Relaxed structures from a DFT study of these cases:
- the reaction Rh(hfac)2* + Hhfac(g) → Rh(hfac)3* + 0.5 H2(g) at the added Rh atom (originally bonded to 3 Rh) on Rh(111) with an adatom
- the reaction Rh(hfac)3* → Rh(hfac)3(g) at the added Rh atom (originally bonded to 3 Rh) on Rh(111) with an adatom
- the reaction Rh* + 3 Hhfac(g) → Rh(hfac)3(g) + 1.5 H2(g) at the added Rh atom (originally bonded to 3 Rh) on Rh(111) with an adatom
- the etch reaction Rh(s) + 3 Hhfac(g) → Rh(hfac)3(g) + 1.5 H2(g) of bulk Rh (Fm-3m)
- the added Rh atom (originally bonded to 3 Rh) carrying 2 hfac on Rh(111) with an adatom
- the added Rh atom (originally bonded to 3 Rh) carrying 3 hfac on Rh(111) with an adatom

They can include metastable forms and reference structures, such as a clean host or a free molecule. Learned potentials proposed many of the starting structures, and made any amorphous part.

A slab (C15F18H3O6Rh76, net moment 4 μB), relaxed in r2SCAN+rVV10 with the first 25 atoms held:
118
Lattice="13.3927 0 0 6.6964 11.5985 0 0 0 25" pbc="T T F"
Rh 1.339 0.773 6
Rh 4.018 0.773 6
Rh 6.696 0.773 6
Rh 9.375 0.773 6
Rh 12.053 0.773 6
Rh 2.678 3.093 6
Rh 5.357 3.093 6
Rh 8.036 3.093 6
Rh 10.714 3.093 6
Rh 13.393 3.093 6
Rh 4.018 5.413 6
Rh 6.696 5.413 6
Rh 9.375 5.413 6
Rh 12.053 5.413 6
Rh 14.732 5.413 6
Rh 5.357 7.732 6
Rh 8.036 7.732 6
Rh 10.714 7.732 6
Rh 13.393 7.732 6
Rh 16.071 7.732 6
Rh 6.696 10.052 6
Rh 9.375 10.052 6
Rh 12.053 10.052 6
Rh 14.732 10.052 6
Rh 17.411 10.052 6
Rh 2.665 1.528 8.116
Rh 5.348 1.533 8.111
Rh 8.041 1.543 8.112
Rh 10.733 1.552 8.14
Rh 12.039 3.849 8.141
Rh 4.008 3.861 8.11
Rh 6.698 3.865 8.125
Rh 14.713 3.864 8.113
Rh 5.353 6.192 8.128
Rh 8.026 6.171 8.108
Rh 16.06 6.188 8.11
Rh 6.71 8.524 8.149
Rh 9.377 8.504 8.133
Rh 12.024 8.496 8.139
Rh 14.729 8.51 8.116
Rh 17.419 8.521 8.127
Rh 8.026 10.803 8.143
Rh 10.703 10.78 8.143
Rh 13.397 10.817 8.138
Rh 16.098 10.843 8.145
Rh 18.746 10.842 8.142
Rh 13.367 1.549 8.155
Rh 9.375 3.845 8.171
Rh 10.687 6.164 8.199
Rh 13.345 6.196 8.157
Rh 5.342 0.009 10.249
Rh 4.006 2.318 10.238
Rh 6.641 2.301 10.234
Rh 2.682 4.641 10.234
Rh 5.313 4.635 10.239
Rh 6.629 6.942 10.247
Rh 14.738 6.96 10.238
Rh 17.388 6.962 10.243
Rh 13.432 9.278 10.245
Rh 16.078 9.269 10.249
Rh 2.686 0.023 10.252
Rh 8.002 0 10.253
Rh 1.376 2.315 10.252
Rh 9.296 2.283 10.255
Rh 7.966 4.607 10.302
Rh 10.728 4.576 10.312
Rh 13.441 4.659 10.251
Rh 9.29 6.921 10.252
Rh 12.046 6.958 10.328
Rh 18.733 9.289 10.265
Rh 6.721 11.581 10.268
Rh 10.704 0.016 10.38
Rh 8.037 9.28 10.376
Rh 12.127 2.317 10.451
Rh 10.752 9.302 10.458
O 9.217 1.591 12.165
O 8.549 7.309 12.175
C 10.354 0.884 12.314
O 10.835 3.963 12.328
C 8.598 8.688 12.326
C 11.623 1.629 12.439
O 11.452 7.246 12.411
C 9.939 9.269 12.448
C 11.816 3.056 12.455
C 11.198 8.583 12.456
Rh 9.913 5.913 12.61
O 8.289 4.7 12.671
F 13.411 4.78 12.844
F 13.532 8.934 12.825
H 12.439 1.056 12.873
F 6.617 2.458 12.917
H 9.956 10.26 12.892
F 5.57 4.36 13.082
F 15.801 10.624 13.13
F 6.414 8.586 13.247
F 12.212 10.604 13.249
F 14.039 2.744 13.288
C 12.982 3.568 13.283
C 12.294 9.263 13.269
C 7.639 9.094 13.433
C 16.873 11.398 13.373
F 7.534 10.43 13.535
F 17.946 10.597 13.475
C 6.485 3.565 13.672
C 7.813 4.319 13.793
F 12.225 8.87 14.544
F 9.985 0.36 14.585
F 12.595 3.744 14.554
O 10.182 5.968 14.629
F 8.073 8.636 14.629
F 5.994 3.186 14.848
C 8.308 4.539 15.067
C 9.424 5.322 15.391
H 7.764 4.101 15.887
C 9.829 5.453 16.869
F 11.011 4.857 17.064
F 9.947 6.74 17.201
F 8.938 4.889 17.695

A slab (C15F18H3O6Rh76, net moment 3.9 μB), relaxed in r2SCAN+rVV10 with the first 25 atoms held:
118
Lattice="13.3927 0 0 6.6964 11.5985 0 0 0 25" pbc="T T F"
Rh 1.339 0.773 6
Rh 4.018 0.773 6
Rh 6.696 0.773 6
Rh 9.375 0.773 6
Rh 12.053 0.773 6
Rh 2.678 3.093 6
Rh 5.357 3.093 6
Rh 8.036 3.093 6
Rh 10.714 3.093 6
Rh 13.393 3.093 6
Rh 4.018 5.413 6
Rh 6.696 5.413 6
Rh 9.375 5.413 6
Rh 12.053 5.413 6
Rh 14.732 5.413 6
Rh 5.357 7.732 6
Rh 8.036 7.732 6
Rh 10.714 7.732 6
Rh 13.393 7.732 6
Rh 16.071 7.732 6
Rh 6.696 10.052 6
Rh 9.375 10.052 6
Rh 12.053 10.052 6
Rh 14.732 10.052 6
Rh 17.411 10.052 6
Rh 2.65 1.539 8.142
Rh 5.34 1.547 8.115
Rh 8.048 1.554 8.113
Rh 14.72 3.85 8.091
Rh 3.99 3.872 8.149
Rh 6.699 3.871 8.129
Rh 12.059 3.866 8.149
Rh 5.352 6.188 8.127
Rh 8.028 6.181 8.11
Rh 13.347 6.201 8.147
Rh 16.06 6.173 8.122
Rh 6.719 8.522 8.142
Rh 9.382 8.518 8.137
Rh 12.022 8.513 8.14
Rh 14.723 8.506 8.104
Rh 17.42 8.508 8.121
Rh 8.04 10.813 8.147
Rh 13.386 10.828 8.114
Rh 16.083 10.835 8.118
Rh 18.767 10.833 8.128
Rh 13.383 1.549 8.153
Rh 10.755 1.569 8.168
Rh 9.397 3.88 8.165
Rh 10.695 6.193 8.185
Rh 10.701 10.799 8.156
Rh 6.687 2.299 10.236
Rh 5.327 4.63 10.249
Rh 13.453 4.672 10.225
Rh 6.64 6.932 10.239
Rh 9.302 6.929 10.241
Rh 14.739 6.999 10.225
Rh 17.394 6.969 10.241
Rh 13.438 9.31 10.239
Rh 16.079 9.279 10.234
Rh 14.734 11.596 10.232
Rh 2.682 0.017 10.267
Rh 5.37 0.022 10.255
Rh 1.337 2.289 10.33
Rh 4.03 2.313 10.251
Rh 9.349 2.289 10.254
Rh 7.992 4.6 10.294
Rh 10.773 4.615 10.335
Rh 16.041 4.62 10.297
Rh 12.055 6.999 10.313
Rh 18.733 9.274 10.256
Rh 6.688 11.555 10.275
Rh 17.406 11.574 10.259
Rh 8.039 9.269 10.378
Rh 12.036 2.289 10.481
Rh 10.755 9.319 10.471
O 14.502 4.427 12.043
O 8.551 7.272 12.181
C 14.384 3.089 12.257
O 11.476 4.391 12.322
C 8.585 8.652 12.328
C 13.053 2.483 12.433
O 11.478 7.269 12.391
C 11.735 3.067 12.466
C 11.193 8.6 12.456
C 9.916 9.256 12.457
Rh 9.972 5.913 12.619
O 8.35 4.711 12.743
F 9.475 2.31 12.819
F 13.518 9.006 12.839
H 13.105 1.498 12.886
H 9.913 10.244 12.908
F 3.258 3.005 13.016
F 5.533 4.616 12.979
F 6.548 2.69 13.082
F 6.377 8.555 13.208
C 2.003 2.6 13.294
C 12.27 9.297 13.281
F 12.152 10.635 13.274
F 2.027 1.258 13.396
C 10.729 2.341 13.35
C 7.603 9.061 13.415
F 7.493 10.395 13.514
F 11.06 1.073 13.608
C 6.385 3.865 13.713
C 7.719 4.604 13.85
F 10.61 2.985 14.525
F 15.096 3.083 14.512
O 10.109 6.23 14.632
F 8.009 8.604 14.624
F 12.207 8.89 14.552
F 5.799 3.623 14.88
C 8.067 5.07 15.105
C 9.216 5.814 15.406
H 7.398 4.843 15.919
C 9.484 6.184 16.875
F 9.858 7.459 16.975
F 10.473 5.415 17.353
F 8.407 6 17.649

A slab (C15F18H3O6Rh76, net moment 4.4 μB), relaxed in r2SCAN+rVV10 with the first 25 atoms held:
118
Lattice="13.3927 0 0 6.6964 11.5985 0 0 0 25" pbc="T T F"
Rh 1.339 0.773 6
Rh 4.018 0.773 6
Rh 6.696 0.773 6
Rh 9.375 0.773 6
Rh 12.053 0.773 6
Rh 2.678 3.093 6
Rh 5.357 3.093 6
Rh 8.036 3.093 6
Rh 10.714 3.093 6
Rh 13.393 3.093 6
Rh 4.018 5.413 6
Rh 6.696 5.413 6
Rh 9.375 5.413 6
Rh 12.053 5.413 6
Rh 14.732 5.413 6
Rh 5.357 7.732 6
Rh 8.036 7.732 6
Rh 10.714 7.732 6
Rh 13.393 7.732 6
Rh 16.071 7.732 6
Rh 6.696 10.052 6
Rh 9.375 10.052 6
Rh 12.053 10.052 6
Rh 14.732 10.052 6
Rh 17.411 10.052 6
Rh 2.666 1.524 8.125
Rh 5.34 1.536 8.109
Rh 8.027 1.544 8.109
Rh 10.734 1.547 8.134
Rh 12.046 3.834 8.128
Rh 6.675 3.879 8.133
Rh 9.367 3.854 8.145
Rh 14.725 3.855 8.114
Rh 5.353 6.169 8.148
Rh 8.001 6.196 8.126
Rh 10.707 6.16 8.137
Rh 13.358 6.193 8.148
Rh 16.066 6.18 8.116
Rh 12.026 8.499 8.141
Rh 14.736 8.511 8.107
Rh 17.427 8.515 8.123
Rh 10.699 10.779 8.139
Rh 13.393 10.818 8.142
Rh 16.097 10.843 8.142
Rh 18.747 10.83 8.149
Rh 13.365 1.537 8.165
Rh 4.036 3.869 8.152
Rh 6.708 8.501 8.188
Rh 9.369 8.505 8.164
Rh 8.022 10.785 8.15
Rh 6.65 2.285 10.234
Rh 9.291 2.299 10.219
Rh 8.018 4.642 10.242
Rh 16.042 4.621 10.242
Rh 13.426 4.652 10.24
Rh 9.352 6.907 10.2
Rh 14.725 6.961 10.226
Rh 17.36 6.972 10.231
Rh 13.433 9.272 10.235
Rh 16.075 9.279 10.242
Rh 12.034 11.593 10.247
Rh 8.002 0.006 10.256
Rh 1.355 2.302 10.258
Rh 3.987 2.282 10.251
Rh 10.72 4.591 10.268
Rh 6.634 6.942 10.323
Rh 12.041 6.945 10.321
Rh 18.739 9.304 10.276
Rh 6.718 11.572 10.278
Rh 9.377 11.597 10.254
Rh 10.695 0.026 10.405
Rh 8.056 9.217 10.45
Rh 12.103 2.325 10.464
Rh 5.313 4.576 10.487
Rh 10.748 9.281 10.461
O 9.136 1.644 12.125
C 10.278 0.954 12.317
O 10.755 4.07 12.307
O 5.941 6.648 12.275
O 8.081 4.847 12.412
C 5.246 5.555 12.375
C 11.533 1.721 12.46
C 11.716 3.151 12.453
O 11.379 7.277 12.47
C 11.215 8.626 12.462
C 9.983 9.356 12.466
C 5.832 4.188 12.55
Rh 9.784 6.065 12.567
C 8.651 8.759 12.592
F 13.345 4.858 12.8
F 13.572 8.866 12.8
H 10.055 10.386 12.805
H 12.341 1.165 12.928
F 16.75 6.898 12.944
H 5.179 3.474 13.041
C 7.187 4.163 12.979
O 8.535 7.493 12.978
F 3.081 4.744 13.058
F 15.699 10.714 13.131
F 7.673 10.9 13.113
C 3.977 5.741 13.228
C 12.356 9.272 13.241
F 12.34 10.613 13.183
F 13.94 2.828 13.303
C 12.893 3.665 13.273
F 6.464 9.122 13.441
C 16.767 11.491 13.394
C 7.705 9.589 13.47
F 17.832 10.693 13.541
F 7.101 2.15 14.212
C 7.533 3.415 14.271
F 8.839 3.425 14.512
F 12.507 3.883 14.536
F 4.301 5.767 14.524
F 12.277 8.92 14.528
F 9.841 0.478 14.586
F 8.125 9.563 14.749
F 6.911 4.011 15.304

A molecule (C15F18H3O6Rh), relaxed in r2SCAN+rVV10:
43
C15F18H3O6Rh
Rh -0.003 -0.001 -0.001
O -0.237 0.09 -1.977
C 0.521 -0.559 -2.751
C 0.138 -0.353 -4.225
F -1.123 -0.753 -4.426
F 0.222 0.942 -4.544
F 0.929 -1.04 -5.057
C 1.597 -1.385 -2.442
C 2.026 -1.652 -1.145
C 3.242 -2.566 -0.934
F 4.213 -1.89 -0.307
F 3.738 -3.029 -2.088
F 2.905 -3.613 -0.177
O 1.556 -1.24 -0.047
H 2.131 -1.847 -3.256
O -1.479 1.327 0.159
C -2.682 0.954 0.247
C -3.638 2.148 0.39
F -3.339 2.837 1.498
F -3.511 2.967 -0.658
F -4.918 1.769 0.471
C -3.208 -0.334 0.231
C -2.437 -1.488 0.121
C -3.139 -2.854 0.101
F -4.468 -2.746 0.197
F -2.856 -3.492 -1.041
F -2.708 -3.606 1.118
O -1.183 -1.605 0.03
H -4.276 -0.445 0.309
O 0.067 -0.108 1.987
C 0.779 0.692 2.656
C 0.655 0.437 4.166
F -0.618 0.596 4.548
F 1.411 1.272 4.887
F 1.025 -0.813 4.452
C 1.61 1.716 2.21
C 1.787 2.046 0.87
C 2.744 3.19 0.503
F 3.313 3.743 1.58
F 2.084 4.147 -0.157
F 3.718 2.73 -0.291
O 1.26 1.532 -0.157
H 2.149 2.287 2.946
